Relaxed point defects in Li5TaO5 (C2/m)

Each is one defect in a periodic cell, named by the atoms that it adds and removes. Nearby atoms may have rearranged, and its site needn't be the most stable one. Unless it was free, the lattice is the bulk crystal's, which may come from another functional.

W in place of one Ta atom (Li80O80Ta15W, charge +1), loosely relaxed in r2SCAN:
176
Lattice="5.9983 0 10.9842 9.7086 7.9852 0.0067 -9.7086 7.9852 -0.0067" pbc="T T T"
Li 2.497 3.988 0.839
Li -2.365 5.987 0.832
Li 7.33 5.965 0.837
Li -7.186 7.985 0.833
Li 2.492 7.985 0.839
Li -2.365 9.983 0.832
Li 7.331 10.005 0.837
Li 2.497 11.982 0.839
O -1.858 3.966 1.001
O -6.724 5.999 0.999
O 2.991 5.987 1
O -1.857 7.985 0.999
O -6.723 9.971 0.999
O 2.992 9.983 1
O -1.858 12.005 1.002
O 7.882 7.985 1.055
O 0.81 3.969 1.797
O -4.039 5.985 1.791
O 5.669 6.004 1.796
O 0.81 7.985 1.795
O 10.479 7.986 1.83
O -4.039 9.985 1.791
O 5.669 9.966 1.796
O 0.81 12.001 1.797
Li 1.211 2.012 1.981
Li -3.671 3.988 1.971
Li 1.197 5.987 1.971
Li -3.661 7.985 1.97
Li 6.007 7.985 1.977
Li 1.197 9.983 1.971
Li -3.671 11.982 1.971
Li 1.211 13.958 1.981
Ta -0.928 4.011 2.744
O 3.927 3.992 2.748
Ta -5.775 5.986 2.743
O -0.927 5.976 2.744
Ta 3.92 5.986 2.746
O -5.784 7.985 2.738
Ta -0.927 7.982 2.744
O 3.93 7.985 2.75
Ta -5.776 9.984 2.743
O -0.927 9.992 2.744
Ta 3.921 9.984 2.746
Ta -0.927 11.959 2.744
O 3.927 11.978 2.748
O 8.781 6.052 2.751
W 8.781 7.985 2.751
O 8.78 9.92 2.751
Li 1.816 3.988 3.518
Li -3.052 5.987 3.517
Li 6.643 5.973 3.514
Li 1.806 7.985 3.518
Li 11.555 7.985 3.524
Li -3.052 9.982 3.518
Li 6.644 9.997 3.514
Li 1.816 11.982 3.518
O 2.184 1.981 3.699
O -2.665 3.97 3.691
O 2.184 5.984 3.698
O -2.665 7.985 3.693
O 7.083 7.985 3.672
O 2.184 9.985 3.698
O -2.665 12.001 3.691
O 2.185 13.989 3.699
O 9.68 7.985 4.447
O 4.862 1.997 4.495
O 0.003 3.965 4.487
O 4.868 5.999 4.489
O 0.002 7.985 4.489
O 4.869 9.971 4.489
O 0.003 12.005 4.487
O 4.862 13.972 4.495
Li -4.347 7.985 4.649
Li 0.523 2.02 4.658
Li 5.356 3.997 4.656
Li 0.51 5.987 4.656
Li 5.331 7.985 4.655
Li 0.51 9.982 4.657
Li 5.357 11.973 4.656
Li 0.524 13.95 4.658
Li 3.009 1.993 5.497
Li 7.848 4.004 5.505
Li 2.998 5.987 5.498
Li -1.854 7.985 5.494
Li 7.818 7.985 5.526
Li 2.998 9.983 5.498
Li 7.848 11.967 5.505
Li 3.009 13.977 5.497
Li 5.497 1.999 6.344
Li 0.642 3.99 6.345
Li 5.496 5.988 6.342
Li 0.641 7.985 6.341
Li 5.496 9.983 6.342
Li 0.642 11.98 6.345
Li 5.497 13.972 6.344
Li 10.361 7.985 6.373
O 1.141 1.979 6.484
O 5.997 3.993 6.489
O 1.139 5.984 6.488
O -3.715 7.985 6.488
O 6.01 7.985 6.476
O 1.139 9.987 6.488
O 5.997 11.977 6.489
O 1.141 13.991 6.484
O 3.813 1.996 7.287
O 8.667 3.994 7.289
O 3.812 5.99 7.284
O -1.042 7.985 7.289
O 8.666 7.985 7.276
O 3.812 9.981 7.284
O 8.667 11.976 7.289
O 3.813 13.974 7.287
Li 4.19 3.993 7.468
Li -0.665 5.986 7.468
Li 9.04 5.988 7.476
Li -5.519 7.985 7.464
Li 4.19 7.985 7.463
Li -0.665 9.984 7.468
Li 9.04 9.982 7.476
Li 4.19 11.978 7.468
Ta 2.072 1.997 8.236
O 6.926 1.995 8.241
O 2.072 3.988 8.236
Ta 6.926 3.992 8.24
O -2.783 5.99 8.234
Ta 2.072 5.988 8.236
O 6.926 5.99 8.239
Ta 11.78 5.989 8.243
Ta -2.783 7.985 8.23
O 2.072 7.985 8.236
Ta 6.926 7.985 8.243
O 11.78 7.985 8.243
Ta 2.072 9.982 8.236
O 6.926 9.98 8.239
O 2.072 11.982 8.236
Ta 6.926 11.978 8.239
Li 4.812 1.997 9.003
Li 9.662 3.992 9.012
Li 4.809 5.986 9.004
Li -0.047 7.985 9.009
Li 9.663 7.985 9.009
Li 4.809 9.983 9.004
Li 9.662 11.978 9.012
Li 4.812 13.973 9.003
O 5.185 3.99 9.19
O 0.331 5.99 9.189
O 10.039 5.989 9.192
O -4.522 7.985 9.197
O 5.186 7.985 9.183
O 0.331 9.981 9.189
O 10.039 9.981 9.192
O 5.185 11.98 9.19
O 7.855 3.991 9.99
O 3.004 5.984 9.985
O 12.711 6.006 9.996
O -1.866 7.985 9.997
O 7.858 7.985 9.984
O 3.004 9.986 9.984
O 12.711 9.964 9.996
O 7.855 11.978 9.99
Li 3.502 3.99 10.128
Li -1.353 5.987 10.13
Li 8.355 5.986 10.135
Li 3.503 7.985 10.131
Li 13.2 7.985 10.114
Li -1.353 9.983 10.13
Li 8.355 9.984 10.135
Li 3.502 11.98 10.127
Li -3.675 7.985 10.947
Li 6.004 3.982 10.974
Li 1.146 5.987 10.974
Li 10.843 5.991 10.982
Li 5.997 7.985 10.979
Li 1.146 9.983 10.974
Li 10.843 9.979 10.982
Li 6.004 11.989 10.974

Ti in place of one Ta atom (Li40O40Ta7Ti, charge -1), loosely relaxed in r2SCAN:
88
Lattice="9.7086 0 0.0067 1.8551 7.9852 -5.4887 -1.8551 7.9852 5.4887" pbc="T T T"
Li 11.483 7.979 -5.408
Li 4.307 7.983 -4.65
O 9.711 7.981 -4.474
O 7.524 5.974 -3.696
O 2.647 7.984 -3.693
O 7.528 9.986 -3.698
Li 2.994 6.029 -3.493
Li 7.989 7.979 -3.499
Li 3 9.937 -3.496
Ta 0.931 4.027 -2.748
O 0.936 5.974 -2.735
Ta 5.782 5.994 -2.746
Ti 0.931 7.98 -2.749
O 5.799 7.987 -2.725
O 0.926 9.978 -2.733
Ta 5.787 9.97 -2.737
Ta 10.633 11.924 -2.738
Li 3.664 3.995 -1.984
Li 8.563 6.022 -1.989
Li 3.567 7.982 -1.983
Li 8.571 9.94 -1.991
Li 3.663 11.969 -1.983
O 8.9 3.984 -1.787
O 4.042 5.985 -1.791
O 8.919 7.98 -1.798
O 4.041 9.979 -1.791
O 8.897 11.986 -1.785
O 6.712 1.993 -0.993
O 1.864 3.972 -0.993
O 6.711 5.978 -0.989
O 1.848 7.98 -1.012
O 6.71 9.986 -0.991
O 1.864 11.991 -0.993
O 6.71 13.969 -0.995
Li 2.326 6.022 -0.877
Li 7.248 7.982 -0.851
Li 2.327 9.942 -0.874
Li 2.353 1.988 -0.849
Li 7.225 3.994 -0.84
Li 7.223 11.968 -0.839
Li 2.348 13.977 -0.85
Li 0.073 7.982 -0.079
Li 4.86 1.98 0.004
Li -0.001 3.982 0.001
Li 4.846 5.989 -0.004
Li 4.849 9.976 -0.003
Li -0.001 11.976 0
Li 4.862 13.98 0.003
Li 2.488 3.989 0.848
Li 2.48 7.979 0.819
Li 2.49 11.978 0.847
Li 7.383 1.962 0.874
Li 7.363 5.989 0.856
Li 7.361 9.974 0.856
Li 7.381 14.002 0.873
O 3.003 1.983 0.998
O 7.851 3.993 0.994
O 2.993 5.989 0.996
O 7.821 7.981 1.007
O 2.994 9.975 0.992
O 7.85 11.971 0.995
O 2.999 13.982 0.993
O 0.811 3.991 1.792
O 5.667 5.978 1.791
O 0.809 7.984 1.781
O 5.666 9.985 1.793
O 0.814 11.965 1.789
Li 6.056 3.983 1.981
Li 1.168 5.986 1.977
Li 6.039 7.981 1.985
Li 1.173 9.976 1.975
Li 6.058 11.98 1.979
O 3.914 3.984 2.737
Ta 3.92 5.978 2.743
O 8.782 5.979 2.736
O 3.935 7.982 2.736
Ta 8.777 7.973 2.742
Ta 3.928 9.983 2.737
O 8.773 9.965 2.743
O 3.911 11.972 2.745
Li 6.676 5.983 3.512
Li 1.797 7.982 3.503
Li 6.681 9.98 3.508
O 2.181 5.991 3.697
O 7.035 7.98 3.704
O 2.187 9.971 3.694
O 0.016 7.983 4.478
Li 5.367 7.981 4.667

Ti in place of one Ta atom (Li40O40Ta7Ti, charge +3), loosely relaxed in r2SCAN:
88
Lattice="9.7086 0 0.0067 1.8551 7.9852 -5.4887 -1.8551 7.9852 5.4887" pbc="T T T"
Li 4.314 7.959 -4.674
O 9.668 7.895 -4.546
O 7.506 5.966 -3.682
O 2.598 7.971 -3.651
O 7.527 9.943 -3.696
Li 7.838 7.943 -3.515
Li 3.062 9.92 -3.489
Li 3.01 5.997 -3.448
Ti 10.523 7.803 -2.958
Ta 0.943 3.996 -2.712
O 5.713 3.985 -2.732
Ta 5.784 5.968 -2.706
Ta 5.805 9.969 -2.749
O 5.823 7.961 -2.642
O 0.953 9.866 -2.574
O 1.055 6.001 -2.497
Li 3.807 8.001 -2.079
Li 3.712 3.929 -1.968
Li 8.518 9.945 -1.964
Li 3.728 12.002 -2.015
Li 8.536 5.965 -1.903
O 8.891 7.92 -1.857
O 8.916 3.977 -1.756
O 4.034 6.034 -1.765
O 4.072 9.957 -1.759
O 8.93 11.96 -1.78
O 1.311 9.131 -1.393
O 6.721 1.959 -0.992
O 1.892 3.886 -0.963
O 6.734 5.912 -0.972
O 6.741 10.027 -0.998
O 1.886 12.042 -0.986
O 6.693 13.93 -1.035
Li 7.161 7.982 -0.886
Li 2.369 1.954 -0.84
Li 7.246 3.939 -0.778
Li 2.382 5.751 -0.849
Li 7.25 11.965 -0.817
Li 2.398 13.988 -0.816
Li 2.562 10.295 -0.699
Li 4.825 1.936 0.002
Li 0.022 3.855 0.032
Li 4.86 5.975 0.001
Li 9.517 8.109 -0.015
Li 4.939 9.97 0.018
Li 0.021 11.982 0.031
Li 4.835 13.968 -0.015
Li 7.303 1.911 0.794
Li 7.268 13.923 0.772
Li 2.525 3.899 0.886
Li 7.359 6.043 0.854
Li 7.36 10.005 0.861
Li 2.514 12.053 0.926
O 2.99 1.893 1.017
O 2.965 6.039 0.952
O 7.813 8.013 0.966
O 3.019 9.955 1.015
O 7.883 12.055 1.041
O 3.002 14.006 1.026
O 7.917 3.753 1.07
Li 2.628 8.004 1.095
O 0.797 7.995 1.698
O 0.818 3.905 1.824
O 5.669 5.938 1.776
O 5.679 10.009 1.812
O 0.825 11.99 1.829
Li 1.183 6.01 1.905
Li 1.201 9.986 1.942
Li 6.073 3.938 1.957
Li 6.025 7.992 1.95
Li 6.056 11.979 1.995
O 8.762 5.992 2.602
O 3.859 3.977 2.651
Ta 3.925 5.967 2.712
O 3.95 7.968 2.701
Ta 8.773 8.041 2.711
O 8.778 9.99 2.711
Ta -0.905 4.108 2.779
Ta 3.944 9.98 2.774
Li 6.64 5.986 3.503
Li 1.791 7.97 3.523
Li 6.665 9.97 3.527
O 2.183 5.995 3.658
O 7.048 7.961 3.658
O 2.189 9.927 3.692
O -0.02 7.938 4.446
Li 5.334 7.948 4.567
Li -1.828 7.944 5.441

Ti in place of one Ta atom (Li40O40Ta7Ti, atomic moments summing to 0.8 μB), loosely relaxed in r2SCAN:
88
Lattice="9.7086 0 0.0067 1.8551 7.9852 -5.4887 -1.8551 7.9852 5.4887" pbc="T T T"
Li 4.377 7.983 -4.635
O 9.694 7.983 -4.507
O 7.532 6.01 -3.687
O 2.668 7.983 -3.693
O 7.532 9.955 -3.686
Li 3.004 5.993 -3.506
Li 7.949 7.983 -3.542
Li 3.004 9.974 -3.505
Ti 10.656 7.982 -2.932
Ta 10.636 4.026 -2.75
O 10.645 5.997 -2.798
O 5.749 7.983 -2.783
O 10.645 9.968 -2.796
Ta 10.636 11.939 -2.75
O 5.781 3.999 -2.729
Ta 5.787 5.989 -2.747
Ta 5.786 9.978 -2.745
O 5.781 11.969 -2.729
Li 3.701 7.983 -2.054
Li 3.655 3.998 -1.972
Li 8.585 6.007 -1.986
Li 8.585 9.959 -1.985
Li 3.655 11.969 -1.973
O 8.896 4.006 -1.793
O 4.029 6.016 -1.789
O 4.029 9.951 -1.788
O 8.897 11.962 -1.792
O 9.016 7.984 -1.743
O 6.714 2 -0.99
O 1.854 4.009 -1.002
O 6.721 6.024 -0.999
O 1.725 7.983 -1.003
O 6.721 9.944 -0.998
O 1.854 11.958 -1.002
O 6.714 13.968 -0.991
Li 2.31 5.988 -0.871
Li 2.309 9.979 -0.871
Li 2.344 2.008 -0.848
Li 7.22 4.006 -0.845
Li 7.248 7.984 -0.805
Li 7.22 11.961 -0.846
Li 2.345 13.959 -0.848
Li 4.859 2.001 0.007
Li 0.004 4.005 -0.01
Li 4.834 6.007 0.006
Li 4.832 9.96 0.007
Li 0.004 11.962 -0.009
Li 4.859 13.965 0.006
Li 9.67 7.983 0.082
Li 2.487 3.998 0.839
Li 2.486 11.969 0.839
Li 7.38 2 0.863
Li 7.35 5.984 0.857
Li 2.466 7.984 0.878
Li 7.349 9.983 0.857
Li 7.381 13.966 0.863
O 3 2.013 0.997
O 7.843 4.015 0.995
O 2.991 6.011 0.992
O 7.852 7.983 1.016
O 2.99 9.956 0.993
O 7.842 11.952 0.994
O 3 13.954 0.996
O 0.815 4.005 1.788
O 5.66 5.988 1.796
O 0.813 7.983 1.817
O 5.659 9.979 1.796
O 0.815 11.962 1.789
Li 6.051 3.99 1.981
Li 1.175 5.983 1.996
Li 6.047 7.984 1.985
Li 1.175 9.984 1.996
Li 6.05 11.977 1.981
O -0.928 5.988 2.767
Ta 3.925 5.985 2.755
Ta -0.936 7.985 2.774
O 3.924 7.984 2.77
O -0.928 9.981 2.768
Ta 3.926 9.983 2.756
Li 6.679 5.976 3.513
Li 1.809 7.984 3.532
Li 6.679 9.991 3.514
O 2.186 5.982 3.706
O 7.033 7.984 3.712
O 2.186 9.987 3.707
O 0.003 7.983 4.516
Li 5.345 7.983 4.628
Li -1.84 7.983 5.486

Ti in place of one Ta atom (Li40O40Ta7Ti, charge +2, atomic moments summing to 0.9 μB), loosely relaxed in r2SCAN:
88
Lattice="9.7086 0 0.0067 1.8551 7.9852 -5.4887 -1.8551 7.9852 5.4887" pbc="T T T"
Li 4.335 7.957 -4.681
O 9.682 7.884 -4.547
O 7.537 5.981 -3.67
O 2.612 7.967 -3.652
O 7.532 9.944 -3.69
Li 3.059 5.985 -3.455
Li 7.844 7.964 -3.517
Li 3.08 9.93 -3.494
Ti 10.58 7.789 -3.002
Ta 0.961 3.996 -2.709
Ta 5.806 5.965 -2.714
Ta 5.8 9.977 -2.741
O 5.84 7.971 -2.645
O 0.939 9.885 -2.625
O 1.065 6.008 -2.5
Li 3.861 7.98 -2.096
Li 3.718 3.929 -1.977
Li 8.503 9.978 -1.952
Li 3.712 11.994 -2.017
Li 8.542 5.937 -1.903
O 8.928 3.981 -1.757
O 4.05 6.033 -1.766
O 8.926 7.943 -1.808
O 4.053 9.928 -1.768
O 8.932 11.965 -1.774
O 1.113 9.145 -1.414
O 6.721 1.961 -0.999
O 1.908 3.892 -0.968
O 6.749 5.931 -0.971
O 6.735 10.034 -0.993
O 1.889 12.025 -0.997
O 6.685 13.934 -1.028
Li 7.131 7.988 -0.861
Li 2.391 1.964 -0.831
Li 7.254 3.951 -0.79
Li 2.409 5.744 -0.845
Li 7.255 11.971 -0.814
Li 2.409 13.982 -0.812
Li 2.528 10.254 -0.725
Li 4.833 1.945 0
Li 0.032 3.873 0.028
Li 4.87 5.978 0.002
Li 9.478 8.068 0.044
Li 4.919 9.976 0.014
Li 0.027 11.98 0.03
Li 4.838 13.97 -0.011
Li 7.29 1.941 0.792
Li 7.265 13.915 0.767
Li 2.524 3.904 0.891
Li 7.348 6.027 0.858
Li 7.354 10.01 0.86
Li 2.53 12.045 0.917
O 3.001 1.893 1.014
O 2.963 6.04 0.957
O 7.801 8.008 0.983
O 3.011 9.94 1
O 7.888 12.059 1.042
O 3.021 14.012 1.021
O 7.902 3.79 1.06
Li 2.628 7.997 1.109
O 0.785 7.994 1.699
O 0.814 3.902 1.821
O 5.668 5.936 1.783
O 5.684 10.009 1.808
O 0.836 11.989 1.818
Li 1.193 6.01 1.911
Li 1.213 9.986 1.935
Li 6.08 3.946 1.966
Li 6.023 7.984 1.963
Li 6.083 11.979 2
O 8.768 6.012 2.621
O 3.853 3.973 2.659
Ta 3.919 5.961 2.714
O 3.952 7.966 2.698
Ta 8.765 8.043 2.723
O 8.773 9.988 2.715
O 3.874 11.97 2.746
Ta -0.91 4.128 2.766
Ta 3.945 9.979 2.755
Li 6.617 5.981 3.513
Li 1.784 7.971 3.521
Li 6.664 9.981 3.521
O 2.177 5.999 3.659
O 7.044 7.958 3.676
O 2.196 9.93 3.688
O -0.017 7.948 4.453
Li 5.323 7.95 4.56
Li -1.811 7.947 5.426

Ti in place of one Ta atom (Li40O40Ta7Ti, charge -2, atomic moments summing to 0.9 μB), loosely relaxed in r2SCAN:
88
Lattice="9.7086 0 0.0067 1.8551 7.9852 -5.4887 -1.8551 7.9852 5.4887" pbc="T T T"
Li 11.487 7.981 -5.395
Li 4.31 7.981 -4.656
O 9.701 7.98 -4.494
O 7.529 5.97 -3.689
O 2.697 7.981 -3.736
O 7.529 9.99 -3.689
Li 2.984 6.047 -3.511
Li 8.009 7.98 -3.473
Li 2.986 9.915 -3.513
Ta 0.929 4.036 -2.747
O 0.931 5.969 -2.743
Ta 5.782 5.992 -2.743
O 5.79 7.982 -2.738
Ti 10.635 7.98 -2.739
O 0.927 9.992 -2.744
Ta 5.783 9.97 -2.743
Ta 0.928 11.925 -2.747
Li 3.653 3.995 -1.994
Li 8.578 6.045 -1.973
Li 3.551 7.982 -2.012
Li 8.581 9.917 -1.975
Li 3.652 11.967 -1.994
O 8.882 3.974 -1.774
O 4.034 5.976 -1.798
O 8.864 7.981 -1.752
O 4.035 9.988 -1.799
O 8.881 11.991 -1.773
O 6.706 1.997 -0.995
O 1.866 3.967 -0.992
O 6.687 5.973 -0.987
O 1.86 7.981 -0.993
O 6.688 9.99 -0.987
O 1.867 11.994 -0.992
O 6.705 13.967 -0.994
Li 2.348 1.986 -0.853
Li 2.317 6.03 -0.884
Li 2.319 9.932 -0.883
Li 2.348 13.977 -0.853
Li 7.223 3.994 -0.835
Li 7.247 7.981 -0.837
Li 7.223 11.968 -0.834
Li 0.074 7.981 -0.094
Li 4.867 1.987 0.009
Li 0 3.986 -0.002
Li 4.841 5.988 -0.008
Li 4.842 9.974 -0.008
Li 0 11.975 -0.001
Li 4.867 13.975 0.009
Li 2.489 3.982 0.839
Li 2.478 7.98 0.809
Li 2.488 11.979 0.84
Li 7.388 1.947 0.883
Li 7.362 5.99 0.856
Li 7.363 9.971 0.856
Li 7.387 14.015 0.883
O 3.023 1.995 0.989
O 7.845 4.003 0.993
O 3 5.981 0.994
O 7.804 7.98 1.017
O 3.002 9.979 0.995
O 7.845 11.959 0.994
O 3.022 13.966 0.989
O 0.829 4.001 1.775
O 5.668 5.982 1.793
O 0.82 7.981 1.77
O 5.669 9.978 1.793
O 0.828 11.957 1.776
Li 6.061 3.982 1.993
Li 1.162 5.986 1.971
Li 6.047 7.98 2
Li 1.164 9.975 1.97
Li 6.062 11.98 1.993
O 3.921 3.991 2.743
Ta 3.925 5.976 2.743
O 8.781 5.99 2.745
O 3.931 7.982 2.743
Ta 8.779 7.981 2.746
Ta 3.926 9.986 2.744
O 8.777 9.972 2.745
O 3.92 11.969 2.743
Li 6.687 5.985 3.518
Li 1.798 7.981 3.49
Li 6.689 9.978 3.517
O 2.184 5.99 3.696
O 7.03 7.981 3.717
O 2.185 9.973 3.696
O 0.042 7.982 4.47
Li 5.374 7.982 4.68

Ti in place of one Ta atom (Li80O80Ta15Ti, charge +1), loosely relaxed in r2SCAN:
176
Lattice="5.9983 0 10.9842 9.7086 7.9852 0.0067 -9.7086 7.9852 -0.0067" pbc="T T T"
Li 0.021 3.915 0.019
Li -4.856 5.975 0.009
Li 9.714 7.981 0.024
Li -4.847 9.989 -0.001
Li 4.812 9.979 0.009
Li 0.014 12.013 0.011
Li 7.256 5.969 0.776
Li -7.253 7.981 0.844
Li 2.488 7.986 0.829
Li 7.278 9.931 0.808
Li -2.349 10.004 0.848
Li 2.488 3.967 0.853
Li -2.358 6.016 0.858
Li 2.489 11.989 0.851
O -6.724 5.998 1.01
O 2.967 5.981 0.993
O 7.812 7.937 0.97
O -1.872 7.993 0.987
O -6.718 9.957 1.01
O 2.991 9.982 1
O -1.832 12.075 1.028
O -1.816 3.821 1.062
O 0.806 3.932 1.827
O -4.037 5.961 1.8
O 5.639 5.956 1.77
O 0.803 7.992 1.779
O -4.024 10.003 1.792
O 5.658 9.97 1.794
O 0.82 11.993 1.814
O 10.439 7.992 1.878
Li 1.171 1.95 2.036
Li -3.646 3.954 1.999
Li 1.198 6.004 1.955
Li 5.986 7.948 1.982
Li -3.67 7.985 1.972
Li 1.201 9.99 1.965
Li -3.651 11.991 1.984
Li 1.157 14.015 2.035
Ti 8.632 7.86 2.595
O 3.898 3.986 2.744
O -0.94 5.997 2.676
Ta 3.914 5.982 2.739
O -5.769 7.983 2.74
Ta -0.935 8.047 2.727
O 3.929 7.974 2.739
Ta -5.76 9.985 2.736
O -0.946 10.003 2.712
Ta -0.914 4.096 2.791
Ta 3.924 9.969 2.751
Ta -0.908 12.014 2.779
O 3.898 11.973 2.77
Ta 3.929 13.964 2.75
O 8.912 6.016 3.001
O 8.734 9.885 2.95
Li -7.776 8.017 3.387
Li 1.866 4.016 3.481
Li -3.076 6 3.535
Li 1.804 7.979 3.502
Li 6.677 9.918 3.519
Li -3.045 9.993 3.524
Li 1.85 11.936 3.503
Li 6.632 5.98 3.55
O 6.99 7.876 3.615
O 2.224 1.984 3.731
O -2.649 4.001 3.721
O 2.172 5.997 3.69
O -2.665 7.979 3.687
O 2.187 9.954 3.7
O -2.657 11.985 3.709
O 2.181 14.022 3.721
O 9.116 9.142 4.199
O 0.04 4.05 4.508
O 4.83 5.964 4.494
O -0.011 7.972 4.476
O -4.824 9.981 4.49
O 4.865 9.97 4.49
O 0.039 11.892 4.519
O 4.859 13.973 4.499
Li -4.344 7.988 4.647
Li 5.322 7.954 4.613
Li 0.537 13.75 4.638
Li 5.361 3.987 4.666
Li 0.54 6.019 4.682
Li 0.526 9.958 4.669
Li 5.363 11.967 4.66
Li 0.706 2.278 4.769
Li 7.681 8.165 5.423
Li 3.095 1.975 5.502
Li 3.009 5.987 5.5
Li -1.859 7.968 5.494
Li 3.001 9.958 5.5
Li 7.849 11.938 5.525
Li -1.862 11.954 5.511
Li 3.016 14.007 5.484
Li 5.496 5.986 6.338
Li 0.626 7.978 6.338
Li 5.48 9.985 6.338
Li 5.496 13.969 6.341
Li 5.52 1.993 6.357
Li 0.66 4.065 6.406
Li 0.653 11.922 6.377
O 1.17 1.975 6.501
O 5.994 3.988 6.502
O 1.155 6.017 6.512
O 10.816 6.06 6.451
O -3.713 7.979 6.488
O 5.973 8 6.474
O 1.144 9.929 6.501
O 5.995 11.973 6.497
Li 10.467 8.017 6.605
O 8.657 8.002 7.207
O 3.827 1.992 7.306
O 8.668 3.977 7.294
O 3.819 5.988 7.302
O -1.042 7.978 7.297
O 3.81 9.985 7.292
O 8.674 11.986 7.3
O 3.796 13.975 7.275
Li 9.009 5.992 7.436
Li 9.041 9.995 7.442
Li 4.199 3.993 7.479
Li -0.667 5.998 7.489
Li -5.513 7.982 7.458
Li 4.194 7.987 7.469
Li -0.669 9.963 7.481
Li 4.19 11.977 7.461
O 6.918 1.991 8.244
O 2.065 3.994 8.227
Ta 6.927 3.988 8.248
O 6.935 5.989 8.226
Ta -2.788 7.979 8.24
Ta 6.928 7.987 8.214
O 11.753 7.986 8.231
Ta 2.074 9.976 8.246
O 6.931 9.983 8.236
O 2.029 11.979 8.167
Ta 6.925 11.978 8.248
Ta 2.052 13.962 8.215
O 6.924 13.972 8.244
Ta 2.085 2.015 8.257
Ta 2.089 5.998 8.267
O 2.105 7.984 8.305
Li 4.828 1.986 9.009
Li 9.65 3.987 9.01
Li 4.823 5.983 9.016
Li -0.051 7.983 9.03
Li 9.644 7.989 9.025
Li 4.816 9.989 9.005
Li 9.653 11.979 9.027
Li 4.805 13.971 8.994
O 5.192 3.987 9.212
O 0.34 5.989 9.207
O 10.017 5.988 9.164
O -4.533 7.974 9.188
O 5.194 7.987 9.179
O 0.336 9.98 9.201
O 10.039 9.982 9.189
O 5.184 11.985 9.196
O 7.856 3.98 9.998
O 3.023 5.947 10.013
O 12.679 5.976 9.962
O -1.868 7.982 9.999
O 7.868 7.986 9.958
O 3.012 10.031 9.993
O 12.712 9.965 9.999
O 7.854 11.98 9.997
Li -1.354 5.99 10.148
Li 8.336 5.981 10.124
Li 3.504 7.995 10.127
Li 13.181 7.968 10.087
Li -1.35 9.971 10.147
Li 8.349 9.987 10.132
Li 3.521 11.986 10.146
Li 3.532 3.967 10.173
Li 10.792 5.969 10.969
Li 6.004 7.986 10.962

N in place of one O atom (Li40NO39Ta8, charge -1), relaxed in r2SCAN:
88
Lattice="9.7086 0 0.0067 1.8551 7.9852 -5.4887 -1.8551 7.9852 5.4887" pbc="T T T"
Li 4.342 7.981 -4.642
O 9.694 7.934 -4.497
O 7.522 5.971 -3.696
O 2.679 7.94 -3.702
O 7.52 9.984 -3.697
Li 3.02 5.984 -3.505
Li 7.917 7.968 -3.507
Li 3.004 9.979 -3.502
Ta 0.928 4.007 -2.745
O 0.93 5.948 -2.744
Ta 5.782 5.988 -2.744
O 5.786 7.983 -2.747
Ta 0.926 8.053 -2.744
Ta 5.783 9.981 -2.743
N 10.635 9.981 -2.743
Ta 0.929 11.909 -2.745
Li 3.657 3.985 -1.979
Li 8.542 5.984 -1.981
Li 3.643 7.97 -1.978
Li 8.563 9.981 -1.987
Li 3.65 11.992 -1.982
O 8.888 3.979 -1.783
O 4.043 5.974 -1.791
O 8.882 7.938 -1.782
O 4.044 9.977 -1.789
O 8.883 12.024 -1.783
O 6.713 1.997 -0.989
O 1.869 3.976 -0.994
O 6.703 5.99 -0.993
O 1.87 7.937 -0.985
O 6.712 9.981 -0.995
O 1.872 12.025 -0.987
O 6.704 13.971 -0.992
Li 2.343 5.983 -0.858
Li 2.316 9.978 -0.889
Li 2.343 13.98 -0.859
Li 2.349 1.996 -0.848
Li 7.218 3.996 -0.832
Li 7.22 7.981 -0.842
Li 7.222 11.98 -0.842
Li 4.87 1.997 0.003
Li 9.697 4.011 0.017
Li 4.854 5.989 0.001
Li 0.007 7.967 -0.011
Li 4.841 9.98 0
Li 0.007 11.995 -0.012
Li 4.854 13.973 0.001
Li 9.701 15.952 0.015
Li 2.487 3.995 0.845
Li 2.491 7.981 0.836
Li 2.491 11.98 0.833
Li 7.396 1.996 0.896
Li 7.365 5.994 0.859
Li 7.361 9.981 0.851
Li 7.366 13.967 0.86
O 2.997 1.996 0.997
O 7.841 4.044 0.989
O 3.005 5.987 0.996
O 7.844 7.999 0.996
O 2.998 9.981 0.994
O 7.843 11.961 0.996
O 3.004 13.974 0.995
O 0.826 4.037 1.785
O 5.665 6.003 1.793
O 0.821 7.999 1.788
O 5.667 9.98 1.792
O 0.822 11.962 1.786
Li 6.068 4.007 1.98
Li 1.166 5.994 1.984
Li 6.053 7.991 1.982
Li 1.177 9.981 1.975
Li 6.054 11.971 1.981
O 3.92 3.994 2.747
O -0.925 6.03 2.744
Ta 3.927 5.989 2.746
O 3.928 7.988 2.748
Ta 3.929 9.98 2.747
O 8.78 9.981 2.75
O 3.926 11.974 2.747
Ta 8.78 7.971 2.75
Li 6.687 5.993 3.508
Li 1.802 7.992 3.511
Li 6.678 9.981 3.517
O 2.188 6.007 3.698
O 7.032 7.999 3.705
O 2.188 9.981 3.701
O 0.011 8.002 4.497
Li 5.363 7.981 4.658
